Relaxed structures: CaMg2Rh

One point defect at a time was put into CaMg2Rh: Ca vacancy; Mg-on-Ca antisite; Rh vacancy. The perfect cell has 32 atoms. Its lattice was held, and the atoms relaxed.

A neutral Ca vacancy in CaMg2Rh (Pnma), 32-atom cell, relaxed in r2SCAN:
31
Lattice="-7.8598 0 -5.6918 7.8598 0 -5.6918 0 -7.8031 -5.6918" pbc="T T T"
Mg 1.308 -7.321 -13.673
Rh -1.008 -5.852 -13.385
Rh -4.867 -5.852 -12.055
Rh 2.976 -5.852 -12.088
Mg 5.299 -7.333 -12
Ca -0.28 -2.053 -11.978
Mg -2.657 -7.358 -11.942
Mg -2.657 -4.347 -11.942
Ca 0.274 -5.852 -10.788
Mg 2.644 -3.464 -10.796
Mg -1.192 -0.329 -9.258
Mg -1.313 -3.403 -9.15
Rh 1.007 -2.001 -9.179
Ca -3.656 -5.852 -9.107
Ca 4.175 -5.852 -9.033
Rh -1.046 -5.852 -8.033
Mg -6.551 -4.384 -7.982
Ca 3.671 -1.981 -7.979
Ca -4.189 -1.92 -7.979
Mg 1.227 -7.319 -7.814
Mg 1.227 -4.386 -7.814
Mg -2.56 -4.371 -6.308
Ca -0.28 -1.848 -6.286
Mg 2.525 -3.486 -5.075
Mg -5.335 -0.416 -5.075
Mg 2.644 -0.437 -5.105
Rh -2.934 -1.997 -5.024
Rh 4.926 -1.905 -5.024
Mg -1.192 -3.573 -3.566
Rh 1.007 -1.9 -3.487
Mg -1.313 -0.498 -3.459

A neutral Ca vacancy in CaMg2Rh (Pnma), 32-atom cell, relaxed in PBEsol:
31
Lattice="-7.8047 0 -5.6197 7.8047 0 -5.6197 0 -7.8039 -5.6197" pbc="T T T"
Mg 1.309 -7.321 -13.498
Rh -0.993 -5.853 -13.236
Mg 5.272 -7.333 -11.854
Rh -4.83 -5.853 -11.882
Rh 2.96 -5.853 -11.914
Mg -2.627 -7.362 -11.798
Mg -2.627 -4.344 -11.798
Ca -0.27 -2.056 -11.827
Ca 0.267 -5.853 -10.653
Mg 2.615 -3.471 -10.647
Mg -1.188 -0.322 -9.152
Ca -3.642 -5.853 -8.998
Mg -1.315 -3.404 -9.04
Rh 0.995 -1.998 -9.043
Ca 4.138 -5.853 -8.919
Rh -1.043 -5.853 -7.954
Mg -6.496 -4.384 -7.878
Ca 3.653 -1.982 -7.874
Ca -4.152 -1.92 -7.874
Mg 1.215 -7.32 -7.701
Mg 1.215 -4.386 -7.701
Mg -2.533 -4.373 -6.235
Ca -0.27 -1.846 -6.207
Mg 2.511 -3.48 -5.006
Rh -2.921 -1.996 -4.98
Rh 4.884 -1.906 -4.98
Mg -5.293 -0.422 -5.006
Mg 2.615 -0.431 -5.028
Mg -1.188 -3.579 -3.532
Rh 0.995 -1.904 -3.423
Mg -1.315 -0.498 -3.42

A neutral Mg-on-Ca antisite in CaMg2Rh (Pnma), 32-atom cell, relaxed in r2SCAN:
32
Lattice="-7.8598 0 -5.6918 7.8598 0 -5.6918 0 -7.8031 -5.6918" pbc="T T T"
Mg 1.287 -7.329 -13.707
Rh -1.011 -5.852 -13.609
Rh 2.957 -5.852 -12.078
Mg -2.653 -7.334 -11.982
Rh -4.999 -5.852 -11.964
Mg -2.653 -4.371 -11.982
Ca -0.274 -1.996 -11.955
Mg 5.292 -7.341 -11.943
Ca 0.29 -5.852 -10.84
Mg 2.643 -3.46 -10.803
Rh 1.007 -2.015 -9.185
Mg -1.25 -0.423 -9.213
Ca -3.655 -5.852 -9.073
Ca 4.192 -5.852 -9.082
Mg -1.299 -3.464 -9.134
Mg -6.572 -4.375 -8.015
Ca -4.183 -1.953 -7.975
Ca 3.676 -1.948 -7.975
Mg 1.285 -7.34 -7.866
Mg 1.285 -4.364 -7.866
Rh -0.962 -5.852 -7.818
Mg -2.568 -4.363 -6.251
Ca -0.274 -1.906 -6.263
Mg 0.262 -5.852 -5.191
Mg 2.558 -3.468 -5.068
Mg -5.301 -0.433 -5.068
Mg 2.643 -0.442 -5.111
Rh 4.91 -1.971 -5.02
Rh -2.95 -1.931 -5.02
Mg -1.25 -3.478 -3.521
Rh 1.007 -1.886 -3.493
Mg -1.299 -0.437 -3.442

A neutral Mg-on-Ca antisite in CaMg2Rh (Pnma), 32-atom cell, relaxed in PBEsol:
32
Lattice="-7.8047 0 -5.6197 7.8047 0 -5.6197 0 -7.8039 -5.6197" pbc="T T T"
Mg 1.289 -7.335 -13.519
Rh -0.993 -5.853 -13.474
Rh 2.936 -5.853 -11.905
Mg -2.623 -7.336 -11.845
Mg 5.252 -7.345 -11.802
Rh -4.955 -5.853 -11.795
Mg -2.623 -4.37 -11.845
Ca -0.265 -1.993 -11.802
Ca 0.28 -5.853 -10.699
Mg 2.614 -3.462 -10.655
Mg -1.255 -0.43 -9.095
Ca -3.634 -5.853 -8.964
Ca 4.154 -5.853 -8.971
Mg -1.298 -3.468 -9.024
Rh 0.994 -2.007 -9.049
Mg -6.516 -4.371 -7.899
Ca -4.149 -1.955 -7.872
Ca 3.656 -1.947 -7.872
Mg 1.285 -7.343 -7.765
Mg 1.285 -4.363 -7.765
Rh -0.954 -5.853 -7.738
Mg -2.553 -4.361 -6.182
Ca -0.265 -1.909 -6.183
Mg 0.246 -5.853 -5.106
Mg 2.546 -3.464 -4.999
Rh 4.874 -1.97 -4.977
Rh -2.93 -1.932 -4.977
Mg -5.259 -0.438 -4.999
Mg 2.614 -0.44 -5.035
Mg -1.255 -3.472 -3.475
Rh 0.994 -1.895 -3.43
Mg -1.298 -0.434 -3.404

A neutral Rh vacancy in CaMg2Rh (Pnma), 32-atom cell, relaxed in r2SCAN:
31
Lattice="-7.8598 0 -5.6918 7.8598 0 -5.6918 0 -7.8031 -5.6918" pbc="T T T"
Mg 1.25 -7.384 -13.683
Rh -0.966 -5.852 -13.493
Rh -4.922 -5.852 -12.076
Mg -2.622 -7.364 -11.953
Mg 5.314 -7.394 -11.983
Mg -2.622 -4.341 -11.953
Ca -0.254 -1.98 -11.935
Ca 0.22 -5.852 -10.818
Mg 2.629 -3.397 -10.781
Rh 0.991 -1.959 -9.225
Ca -3.638 -5.852 -9.137
Mg 6.551 -3.457 -9.137
Mg -1.319 -3.443 -9.131
Mg -1.309 -0.445 -9.137
Ca 4.244 -5.852 -9.008
Mg 1.28 -7.343 -7.965
Mg 1.28 -4.362 -7.965
Mg -6.61 -4.32 -7.991
Ca 3.656 -2.001 -7.988
Ca -4.204 -1.901 -7.988
Rh -1.053 -5.852 -7.863
Mg -2.546 -4.311 -6.291
Ca -0.254 -1.921 -6.243
Ca 0.282 -5.852 -5.147
Mg 2.636 -3.47 -5.086
Mg 2.629 -0.505 -5.089
Mg -5.223 -0.431 -5.086
Rh -2.945 -1.994 -5.026
Rh 4.915 -1.908 -5.026
Rh 0.991 -1.942 -3.533
Mg -1.319 -0.459 -3.439

A neutral Rh vacancy in CaMg2Rh (Pnma), 32-atom cell, relaxed in PBEsol:
31
Lattice="-7.8047 0 -5.6197 7.8047 0 -5.6197 0 -7.8039 -5.6197" pbc="T T T"
Mg 1.258 -7.382 -13.489
Rh -0.956 -5.853 -13.342
Rh -4.88 -5.853 -11.9
Mg -2.596 -7.368 -11.811
Mg 5.276 -7.391 -11.842
Mg -2.596 -4.337 -11.811
Ca -0.247 -1.978 -11.786
Ca 0.205 -5.853 -10.672
Mg 2.599 -3.407 -10.641
Rh 0.981 -1.956 -9.084
Ca -3.616 -5.853 -9.036
Mg 6.501 -3.462 -9.026
Mg -1.316 -3.44 -9.024
Mg -1.304 -0.44 -9.026
Ca 4.209 -5.853 -8.894
Mg 1.279 -7.346 -7.852
Mg 1.279 -4.36 -7.852
Mg -6.547 -4.324 -7.869
Ca 3.636 -1.998 -7.885
Ca -4.168 -1.904 -7.885
Rh -1.036 -5.853 -7.791
Mg -2.529 -4.315 -6.223
Ca -0.247 -1.924 -6.167
Ca 0.274 -5.853 -5.073
Mg 2.609 -3.469 -5.016
Rh -2.928 -1.992 -4.983
Rh 4.876 -1.91 -4.983
Mg 2.599 -0.495 -5.021
Mg -5.195 -0.433 -5.016
Rh 0.981 -1.946 -3.465
Mg -1.316 -0.462 -3.404
